Relaxed crystal structures

NdCo2P2 (I4/mmm), relaxed in r2SCAN:
{"group": "I4/mmm", "cell": {"a": 3.867, "c": 9.989}, "sites": [["Nd", "2a", 0, 0, 0], ["Co", "4d", 0, 0.5, 0.25], ["P", "4e", 0, 0, 0.3593]]}

NdCo2As2 (I4/mmm), relaxed in r2SCAN:
{"group": "I4/mmm", "cell": {"a": 4.041, "c": 10.111}, "sites": [["Nd", "2a", 0, 0, 0], ["Co", "4d", 0, 0.5, 0.25], ["As", "4e", 0, 0, 0.3635]]}

TbCo2Ge2 (I4/mmm), relaxed in r2SCAN:
{"group": "I4/mmm", "cell": {"a": 4.008, "c": 9.844}, "sites": [["Tb", "2a", 0, 0, 0], ["Co", "4d", 0, 0.5, 0.25], ["Ge", "4e", 0, 0, 0.3693]]}
